Relaxed crystal structures

GaV2O5 (P-1), relaxed in r2SCAN+U:
{"group": "P-1", "cell": {"a": 6.036, "b": 8.994, "c": 9.776, "alpha": 95.12, "beta": 107.92, "gamma": 99.58}, "sites": [["Ga", "2i", 0.0603, 0.6882, 0.2778], ["Ga", "2i", 0.21, 0.6188, 0.613], ["Ga", "2i", 0.4363, 0.3094, 0.7227], ["V", "1a", 0, 0, 0], ["V", "1d", 0.5, 0, 0], ["V", "2i", 0.0665, 0.9663, 0.65], ["V", "2i", 0.1379, 0.6469, 0.9495], ["V", "2i", 0.2958, 0.3794, 0.3858], ["V", "2i", 0.3645, 0.3533, 0.052], ["V", "2i", 0.4305, 0.0258, 0.3465], ["O", "2i", 0.0012, 0.2378, 0.3883], ["O", "2i", 0.0596, 0.4005, 0.9184], ["O", "2i", 0.0818, 0.5415, 0.3992], ["O", "2i", 0.1081, 0.0226, 0.2137], ["O", "2i", 0.1466, 0.198, 0.6972], ["O", "2i", 0.1817, 0.3778, 0.1805], ["O", "2i", 0.2069, 0.8454, 0.9918], ["O", "2i", 0.238, 0.001, 0.4999], ["O", "2i", 0.294, 0.1545, 0.012], ["O", "2i", 0.3153, 0.6255, 0.8201], ["O", "2i", 0.3519, 0.7991, 0.3048], ["O", "2i", 0.3833, 0.9784, 0.7869], ["O", "2i", 0.4081, 0.4565, 0.6017], ["O", "2i", 0.4419, 0.6001, 0.0818], ["O", "2i", 0.4895, 0.7538, 0.6079]]}

LiV4O10 (P-1), relaxed in r2SCAN+U:
{"group": "P-1", "cell": {"a": 11.336, "b": 7.116, "c": 4.632, "alpha": 89.93, "beta": 88.39, "gamma": 89.75}, "sites": [["Li", "2i", 0.2088, 0.361, 0.3189], ["V", "2i", 0.0964, 0.1301, 0.8817], ["V", "2i", 0.3976, 0.1279, 0.895], ["V", "2i", 0.1029, 0.6234, 0.8884], ["V", "2i", 0.4004, 0.627, 0.8924], ["O", "2i", 0.1112, 0.1567, 0.5392], ["O", "2i", 0.3921, 0.1374, 0.5539], ["O", "2i", 0.1207, 0.5986, 0.5487], ["O", "2i", 0.3913, 0.6181, 0.5533], ["O", "2i", 0.9278, 0.1319, 1.0194], ["O", "2i", 0.5705, 0.126, 1.0099], ["O", "2i", 0.928, 0.6181, 0.9644], ["O", "2i", 0.569, 0.6225, 0.9893], ["O", "2i", 0.2511, 0.1376, 0.0152], ["O", "2i", 0.25, 0.61, 0.022]]}

Li2V3Si3O10 (C2/c), relaxed in r2SCAN+U:
{"group": "C2/c", "cell": {"a": 15.633, "b": 4.79, "c": 10.437, "beta": 92.68}, "sites": [["Li", "8f", 0.0574, 0.1957, 0.9753], ["V", "4c", 0.25, 0.25, 0], ["V", "8f", 0.1512, 0.2381, 0.7142], ["Si", "4e", 0, 0.1993, 0.25], ["Si", "8f", 0.1556, 0.3167, 0.4004], ["O", "8f", 0.0407, 0.017, 0.1385], ["O", "8f", 0.0707, 0.4296, 0.3124], ["O", "8f", 0.1481, 0.461, 0.5394], ["O", "8f", 0.1538, 0.018, 0.8955], ["O", "8f", 0.2354, 0.4749, 0.3351]]}
